Relaxed structures: amorphous Zr31Ti28Al26Hf15 oxide

A learned potential made each cell by melting and quenching, and DFT then relaxed it at 0 K.

A cell of the glass, with its volume free (Al10Hf5O67Ti10Zr11), relaxed in r2SCAN+rVV10:
103
Lattice="10.6994 0 0 0 10.6994 0 0 0 10.6994" pbc="T T T"
O 0.462 10.018 0.145
Al 9.417 10.383 0.215
Zr 6.528 8.459 0.346
Zr 4.22 0.521 0.446
O 7.557 6.64 0.43
O 0.067 2.841 0.48
O 3.048 9.063 0.527
Al 5.9 2.847 1.366
O 6.394 4.534 1.449
Al 8.345 5.156 1.35
O 10.173 5.54 1.402
O 2.445 0.738 1.52
O 4.244 2.378 1.715
Al 3.24 5.05 1.684
O 5.069 7.584 1.807
O 1.845 4.013 1.885
O 2.37 6.562 1.921
O 9.456 10.219 1.946
Ti 0.986 10.446 1.927
Al 3.093 8.173 2.059
O 4.866 10.447 2.174
O 7.166 9.052 2.266
O 1.264 8.713 2.447
Hf 0.033 3.457 2.53
O 0.15 1.391 2.578
Ti 6.052 6.057 2.58
Hf 0.422 6.727 2.633
O 6.655 1.973 2.728
O 8.741 3.762 2.691
O 7.899 6.156 2.834
O 4.381 5.117 2.999
O 9.626 7.837 3.293
Hf 3.791 1.199 3.356
Ti 8.727 9.309 3.386
Zr 5.555 9.003 3.644
O 3.484 8.531 3.767
O 2.037 0.246 4.009
Ti 7.564 2.807 3.968
O 10.619 5.335 4.004
O 5.776 6.937 4.238
Ti 0.159 1.139 4.427
O 0.837 2.951 4.37
O 6.853 4.529 4.354
Ti 8.588 5.449 4.496
O 9.068 1.798 4.648
O 4.209 2.595 4.66
O 10.037 10.093 4.65
O 4.642 10.506 4.696
O 7.336 9.112 4.864
Zr 4.359 5.563 5.043
Al 2.915 9.754 5.089
O 2.341 5.595 5.381
O 8.564 6.823 5.624
O 9.167 4.075 5.679
O 6.875 2.333 5.789
O 1.557 8.799 5.945
Zr 0.72 4.224 5.973
Al 5.168 2.705 6.09
O 4.079 7.285 6.12
O 0.735 0.974 6.169
Ti 7.487 8.036 6.447
Ti 8.681 2.401 6.593
O 4.829 4.375 6.572
Zr 10.491 9.852 6.649
O 3.225 0.102 6.666
Hf 2.172 7.106 6.901
O 2.289 3.33 7
O 0.447 5.973 6.988
O 9.048 0.666 7.147
O 5.882 8.899 7.237
O 6.54 6.516 7.33
O 8.707 8.996 7.469
O 10.378 2.984 7.573
Zr 2.054 1.382 7.71
O 4.737 2.066 7.76
Ti 4.94 7.324 7.909
Zr 4.803 10.412 8.03
O 7.852 2.948 8.223
O 3.412 6.023 8.202
O 3.458 8.603 8.247
O 6.643 0.6 8.313
O 0.821 10.447 8.307
Zr 3.789 4.109 8.512
Al 8.205 10.554 8.569
O 8.922 6.175 8.672
Al 10.621 6.204 8.657
O 0.991 7.622 8.786
Al 6.278 2.322 8.877
O 5.718 4.094 9.128
O 3.165 0.295 9.297
Zr 7.168 5.651 9.313
O 2.407 2.684 9.434
Zr 9.581 3.041 9.483
O 0.513 4.752 9.5
O 5.646 7.129 9.621
Hf 1.963 9.238 9.572
O 9.113 1.023 9.793
O 8.162 9.439 10.089
O 5.372 9.834 10.065
O 8.32 4.211 10.494
O 5.872 1.88 10.564
Ti 1.603 3.8 10.618
O 3.297 4.733 10.64

A cell of the glass, with its volume free (Al8Hf5O64Ti10Zr11), relaxed in r2SCAN+rVV10:
98
Lattice="10.3336 0 0 0 10.3336 0 0 0 10.3336" pbc="T T T"
O 10.227 0.631 0.107
Al 0.868 4.539 0.183
Ti 6.128 7.674 0.168
O 7.312 0.725 0.439
O 9.767 5.54 0.516
O 6.354 4.158 0.599
O 4.848 1.587 0.695
Al 8.074 4.734 0.805
O 7.47 6.563 0.85
Zr 1.577 9.28 0.759
O 3.653 4.11 0.892
O 4.559 6.813 0.883
Ti 8.862 1.33 1.196
Ti 5.269 10.148 1.638
Ti 5.901 2.833 1.681
O 1.321 4.473 1.927
O 2.016 7.495 1.932
O 3.639 9.479 1.967
O 2.583 2.116 2.134
O 6.089 8.476 2.111
O 7.647 2.585 2.22
O 9.561 7.558 2.387
O 10.065 2.314 2.502
O 8.753 10.309 2.528
Ti 2.999 3.883 2.604
O 8.274 5.005 2.603
O 0.939 9.878 2.645
Hf 3.929 7.448 2.763
Hf 0.723 6.203 2.871
O 5.849 0.953 2.977
O 4.907 3.544 3.148
Zr 7.397 6.829 3.093
O 5.519 6.188 3.376
Ti 9.633 9.082 3.443
Zr 1.262 1.396 3.473
O 2.901 5.688 3.622
Zr 8.868 3.402 3.761
O 10.275 4.777 4.348
O 8.143 8.237 4.325
O 0.779 7.194 4.606
Ti 6.236 1.31 4.721
O 2.25 2.889 4.659
O 7.164 2.961 4.796
Zr 5.746 4.568 4.808
O 3.782 8.112 4.791
O 2.005 0.29 5.059
O 10.01 2.042 5.131
O 7.44 5.701 5.05
O 4.8 0.338 5.337
O 7.598 0.315 5.275
O 10.026 9.59 5.384
O 4.842 2.789 5.908
Zr 2.901 6.535 5.855
Ti 0.804 3.478 6.005
Al 7.808 8.854 5.967
O 4.801 5.774 6.079
O 6.183 8.101 6.099
Al 4.709 9.088 6.084
Zr 3.208 1.527 6.156
Zr 10.063 6.266 6.205
O 1.585 5.089 6.276
Al 1.343 9.431 6.267
Ti 9.419 0.714 6.543
O 9.513 4.233 6.742
O 8.47 7.387 6.911
O 1.317 7.771 6.88
O 3.107 9.61 6.99
O 1.671 2.434 7.215
O 6.513 4.268 7.156
Hf 6.671 6.327 7.15
O 8.229 9.905 7.427
O 0.62 0.115 7.556
Al 5.338 2.945 7.655
O 5.369 9.665 7.764
O 3.184 6.534 7.875
O 9.485 1.917 7.992
O 4.049 1.527 8.181
O 6.753 2.011 8.22
Zr 8.228 3.548 8.274
O 0.094 6.231 8.26
Al 1.622 7.17 8.683
O 4.303 3.844 8.793
O 7.945 5.545 8.752
Ti 3.76 9.831 8.762
Zr 6.916 0.022 8.914
Al 0.656 1.394 8.942
O 5.627 6.788 8.893
O 2.853 8.426 9.511
Zr 3.967 5.673 9.608
Hf 9.101 7.032 9.589
O 7.633 8.485 9.573
O 2.374 0.553 9.789
O 1.313 2.975 9.776
O 1.981 5.784 9.918
O 0.424 8.18 9.876
Hf 3.314 2.445 10.007
O 5.272 9.483 10.135
O 8.771 3.274 10.238

A cell of the glass, with its volume free (Al10Hf5O67Ti10Zr11), relaxed in r2SCAN+rVV10:
103
Lattice="10.6748 0 0 0 10.6748 0 0 0 10.6748" pbc="T T T"
O 7.632 2.215 0.209
O 2.277 7.426 0.323
Al 1.314 8.944 0.543
O 4.701 0.501 0.702
O 9.212 5.016 0.656
O 5.196 3.351 0.783
O 7.661 10.17 0.807
Zr 7.478 4.247 0.876
O 10.125 0.771 1.153
O 2.41 10.106 1.249
O 0.97 3.621 1.384
O 10.531 8.675 1.445
O 5.268 8.351 1.48
Hf 6.387 1.297 1.568
Zr 9.814 6.656 1.556
O 6.46 5.773 1.658
O 3.675 5.359 1.8
Al 2.519 6.623 1.958
O 8.219 7.791 2.09
O 0.937 6.024 2.314
Hf 8.932 9.77 2.433
Zr 3.981 9.779 2.459
Al 0.207 1.43 2.635
O 6.863 3.156 2.64
Ti 4.94 4.359 2.582
Al 0.322 4.343 2.974
O 3.032 7.926 2.993
O 7.755 0.787 3.082
O 1.819 1.651 3.137
O 9.874 2.828 3.118
O 5.251 0.536 3.173
Zr 6.549 7.214 3.174
O 9.473 5.368 3.278
O 10.327 -0.001 3.662
O 4.066 3.323 3.708
O 5.64 5.477 3.923
O 5.236 8.637 4.087
O 7.766 9.138 4.057
Al 2.496 2.754 4.255
Zr 8.203 2.677 4.377
O 1.466 4.213 4.385
O 3.067 10.083 4.351
O 9.746 7.652 4.692
Hf 6.401 10.483 4.662
O 7.573 6.657 4.934
Ti 3.538 8.039 4.918
Al 9.225 5.817 4.97
O 1.75 7.538 5.284
Al 10.387 0.232 5.391
O 3.927 6.358 5.406
O 6.23 3.288 5.484
O 8.846 4.172 5.618
O 7.519 1.147 5.676
O 9.959 1.901 5.651
Ti 5.269 4.846 5.718
O 2.639 1.903 5.864
Ti 8.099 8.214 5.915
Ti 3.035 0.065 5.999
O 5.024 0.496 6.136
Ti 0.182 7.823 6.076
Zr 2.093 5.495 6.178
O 10.665 5.947 6.225
O 9.569 9.577 6.297
O 6.591 9.127 6.417
O 1.163 10.351 6.354
O 3.683 4.132 6.518
O 3.709 8.986 6.579
O 6.211 5.418 7.114
Zr 6.249 1.961 7.153
Zr 9.893 3.166 7.295
O 1.172 3.759 7.444
O 8.675 7.363 7.351
Zr 2.879 2.713 7.842
O 2.426 6.423 7.824
O 7.81 2.966 7.92
Zr 5.253 9.686 7.87
O 3.395 0.609 8.097
O 0.308 7.983 8.055
O 10.176 1.271 8.172
Al 7.406 4.717 8.157
Zr 0.074 10.028 8.155
O 9.119 5.037 8.272
O 6.335 0.495 8.518
O 4.862 3.012 8.573
Ti 9.905 6.607 8.791
O 9.054 10.046 9.313
O 6.472 8.408 9.4
Al 2.466 6.215 9.54
O 4.032 9.167 9.556
O 10.143 3.05 9.737
O 2.851 4.403 9.65
O 6.621 4.769 9.73
O 1.316 9.918 9.738
O 2.092 2.086 9.803
O 0.661 5.721 9.804
Ti 4.766 4.287 9.947
O 4.378 6.274 9.85
Hf 9.218 1.286 10.146
Hf 3.077 0.369 10.152
O 9.03 7.46 10.17
Al 7.986 8.945 10.153
Ti 1.035 3.744 10.337
Ti 5.014 7.894 10.41

A cell of the glass, with its volume free (Al8Hf6O64Ti9Zr11), relaxed in r2SCAN+rVV10:
98
Lattice="10.5616 0 0 0 10.5616 0 0 0 10.5616" pbc="T T T"
O 5.469 9.596 0.041
O 6.405 1.794 0.293
O 9.145 2.318 0.304
O 2.462 9.427 0.429
Ti 0.681 2.938 0.532
Al 5.836 3.407 0.689
O 2.613 6.55 0.71
Zr 4.039 8.164 0.681
O 8.077 0.08 0.818
O 1.239 1.026 0.826
O 7.311 4.377 0.75
O 10.348 9.159 0.779
O 3.885 1.05 1.049
Al 8.53 8.811 1.11
Hf 0.636 7.064 1.326
O 2.182 3.55 1.489
Zr 5.995 0.229 1.598
Hf 3.67 5.109 1.657
O 5.077 6.661 1.845
O 9.195 7.314 1.939
Ti 1.109 10.017 1.948
Ti 9.017 1.427 2.077
O 4.862 3.439 2.206
O 10.39 2.711 2.351
O 4.671 9.16 2.373
O 0.274 5.517 2.502
Ti 3.617 2.03 2.556
O 1.589 8.345 2.618
O 7.372 9.101 2.639
O 9.874 10.515 2.89
O 7.552 1.276 3.121
O 2.273 0.196 3.246
Ti 5.904 7.634 3.343
O 4.997 1.071 3.379
O 2.776 5.213 3.42
Hf 0.999 3.923 3.659
Zr 9.29 6.355 3.758
O 2.529 2.527 3.945
O 7.195 6.556 3.866
Al 8.606 9.678 3.926
Zr 3.642 9.375 4.195
O 4.314 7.303 4.26
O 9.662 4.481 4.471
O 9.33 8.233 4.586
O 5.63 9.433 4.739
O 0.262 2.355 4.914
O 0.759 6.63 4.857
Zr 6.233 0.825 5.032
Ti 1.586 1.046 5.029
Hf 2.727 6.255 5.129
O 0.581 10.174 5.334
O 8.021 10.402 5.442
O 3.372 0.317 5.526
O 2.033 4.438 5.733
O 2.454 8.361 5.661
O 7.39 2.369 5.82
Zr 9.319 3.23 6.049
Hf 0.282 8.274 5.987
O 7.718 4.663 6.4
O 5.328 1.418 6.804
O 1.877 1.567 6.957
O 3.695 6.552 6.987
O 9.637 6.639 6.952
Al 8.644 0.03 7.133
O 9.698 1.442 7.072
O 6.9 7.685 7.35
Ti 3.749 0.631 7.435
Zr 6.335 3.317 7.357
Al 3.048 8.145 7.359
O 9.655 9.185 7.446
Zr 2.19 3.54 7.509
O 4.252 3.773 7.498
O 0.023 4.009 7.453
Ti 7.854 6.165 7.465
O 4.158 9.431 7.805
O 1.343 7.849 7.874
Al 0.45 1.227 8.291
O 6.252 5.176 8.289
O 7.317 0.091 8.376
Zr 0.207 5.806 8.507
O 2.187 5.147 8.739
Zr 4.337 5.54 8.725
O 7.726 2.82 8.812
O 1.559 10.421 8.814
Zr 6.419 8.839 8.914
O 3.634 1.39 9.034
O 8.7 5.547 9.007
Hf 0.076 9.126 9.241
O 9.692 0.407 9.292
O 1.157 2.518 9.301
O 4.749 7.41 9.46
Al 8.056 1.156 9.809
O 0.12 7.181 9.962
Ti 8.559 4.056 10.128
O 7.942 8.353 10.057
Al 2.639 0.563 10.281
O 4.596 4.407 10.448
O 10.426 4.52 10.454

A cell of the glass, with its volume free (Al10Hf5O65Ti10Zr10), relaxed in r2SCAN+rVV10:
100
Lattice="10.5035 0 0 0 10.5035 0 0 0 10.5035" pbc="T T T"
O 7.742 8.995 0.25
O 0.8 5.793 0.279
O 2.775 3.826 0.419
Al 9.823 6.887 0.374
Zr 4.363 7.506 0.495
O 4.526 9.448 0.526
O 0.814 1.647 0.728
O 5.048 4.478 0.79
Zr 7.054 5.237 0.91
O 8.668 0.962 0.994
O 3.78 1.333 0.983
O 6.308 7.023 1.192
Al 7.013 0.601 1.49
O 9.879 8.337 1.455
O 10.459 3.79 1.76
Al 3.536 4.473 1.91
O 9.014 5.985 1.854
O 1.581 9.798 1.924
O 3.803 6.262 2.217
Zr 7.848 8.222 2.219
Hf 10.025 1.823 2.318
O 6.161 1.931 2.266
Al 4.439 1.518 2.579
O 6.87 9.881 2.731
O 6.581 4.756 2.836
Ti 0.187 5.422 2.771
O 1.153 7.064 2.935
Ti 0.449 8.896 2.955
O 3.943 3.126 3.094
O 2.042 4.749 3.162
O 9.895 0.073 3.386
Al 6.765 3.099 3.362
O 8.509 2.822 3.47
O 6.544 7.56 3.704
O 4.46 0.322 3.776
O 0.972 2.092 3.788
Al 2.779 6.496 3.752
O 9.095 8.054 3.941
O 3.793 7.983 4.239
O 10.157 5.126 4.471
Hf 5.828 5.84 4.502
Zr 2.504 3.135 4.647
Hf 5.412 9.275 4.563
O 1.25 9.335 4.718
O 6.43 3.548 5.042
O 3.91 5.273 4.977
Zr 0.293 0.574 5.186
O 7.753 5.788 5.216
Zr 8.613 3.935 5.323
O 1.869 6.689 5.38
Ti 8.093 7.67 5.403
O 7.294 9.338 5.66
O 9.659 2.29 5.964
O 1.638 4.264 6.041
O 5.847 7.243 5.958
Zr 2.771 8.587 6.034
O 1.916 1.357 6.104
O 3.925 2.836 6.21
Ti 0.358 5.97 6.241
O 4.36 9.66 6.231
O 9.71 7.476 6.515
O 6.529 1.065 6.675
O 9.613 10.279 6.671
Ti 3.095 5.305 6.842
Zr 5.804 2.784 6.994
Al 7.818 10.428 7.045
O 9.638 4.774 7.051
O 7.666 3.615 7.31
O 3.636 7.083 7.255
Al 5.427 6.807 7.617
O 1.419 9.027 7.579
O 4.957 5.004 7.679
Zr 2.726 2.052 7.809
O 1.404 6.059 7.776
O 7.346 6.634 7.824
Ti 10.22 8.897 7.947
Zr 9.554 2.572 7.967
O 2.769 4.047 8.395
O 8.057 9.198 8.357
O 8.357 1.156 8.54
Ti 8.122 5.129 8.489
O 0.893 2.32 8.73
O 4.691 2.415 8.812
O 2.937 0.433 9.114
O 5.563 7.642 9.209
O 10.394 7.541 9.274
Al 7.33 7.89 9.342
O 9.471 4.008 9.501
Ti 4.36 4.281 9.544
O 6.687 4.492 9.514
Ti 1.726 6.824 9.463
O 10.273 10.101 9.559
O 3.473 6.077 9.79
Al 8.452 10.463 9.893
O 8.273 6.451 10.048
Ti 4.611 0.549 10.154
O 6.426 0.658 10.315
O 2.315 8.319 10.294
Hf 0.861 3.6 10.45
Hf 1.521 10.324 10.502

A cell of the glass, with its volume free (Al8Hf5O64Ti10Zr11), relaxed in r2SCAN+rVV10:
98
Lattice="10.4948 0 0 0 10.4948 0 0 0 10.4948" pbc="T T T"
O 5.756 1.19 0.045
O 4.015 8.196 0.323
O 10.484 8.7 0.29
Ti 4.333 6.01 0.394
Ti 7.731 6.043 0.579
Al 8.663 8.98 0.559
O 9.405 4.982 0.727
Ti 0.777 5.491 0.726
Hf 4.209 2.503 0.802
Al 8.682 3.253 1.015
O 5.962 6.425 1.001
O 6.968 9.534 1.027
O 7.925 1.49 1.248
O 7.284 4.257 1.558
O 4.362 4.336 1.734
Al 6.324 0.73 1.796
O 1.657 4.417 1.847
O 8.256 7.468 1.845
O 4.758 10.206 1.763
O 2.057 9.323 1.917
O 3.384 6.624 1.994
O 0.607 6.805 1.994
Ti 0.477 8.621 2.084
O 2.831 2.077 2.202
O 9.868 2.508 2.212
O 9.319 9.76 2.186
O 5.543 2.2 2.38
Zr 3.792 8.583 2.588
Al 8.994 0.935 2.657
Al 3.232 5.119 2.856
Ti 7.378 8.703 2.889
Zr 6.078 4.022 3.197
O 7.175 0.201 3.309
Zr 0.827 3.291 3.434
O 5.763 8.039 3.353
Al 3.198 1.402 3.777
O 4.671 5.358 4.057
O 3.471 10.188 4.116
O 2.158 4.756 4.238
O 0.6 9.012 4.165
O 7.285 5.38 4.324
O 1.511 1.711 4.425
O 7.349 2.889 4.432
O 9.209 0.904 4.499
O 3.345 7.618 4.488
O 8.013 8.176 4.521
O 4.264 2.551 4.654
Al 7.45 1.172 4.789
O 10.103 3.525 4.966
Zr 6.086 6.834 5.115
Zr 9.743 8.256 5.45
Zr 2.327 9.171 5.463
Zr 2.901 5.966 5.646
O 9.67 6.133 5.636
O 6.121 0.801 5.813
Hf 8.345 4.325 5.813
Hf 0.113 1.387 5.999
O 1.242 7.385 6.045
Ti 5.019 2.394 6.267
O 1.881 0.356 6.508
O 4.704 6.113 6.482
O 6.407 8.378 6.573
O 10.028 9.967 6.747
O 6.467 3.5 6.814
O 7.155 5.919 6.785
O 9.068 2.369 6.975
O 3.462 8.599 7.115
O 4.116 1.122 7.248
O 1.746 5.184 7.24
O 3.918 3.71 7.286
Ti 0.172 6.203 7.266
O 9.235 7.744 7.502
Zr 5.572 10.064 7.456
O 9.45 4.792 7.707
O 1.035 2.277 7.809
Zr 5.514 4.911 7.984
Hf 7.353 7.369 8.217
O 6.841 0.725 8.3
Ti 2.526 0.859 8.269
Ti 9.89 3.173 8.473
O 0.963 7.411 8.613
Hf 10.235 9.134 8.753
Zr 2.513 4.051 8.867
O 4.404 6.534 8.953
Zr 2.939 8.065 8.965
O 1.561 9.939 8.954
O 6.142 8.75 9.103
O 3.993 10.101 9.123
O 7.029 5.598 9.308
O 2.886 2.135 9.663
O 8.616 2.687 9.748
O 0.633 4.029 9.662
O 8.827 10.265 9.721
Al 7.614 1.13 9.819
O 4.477 4.177 9.827
O 8.42 7.561 9.93
O 2.352 5.813 10.15
Ti 5.199 9.616 10.463
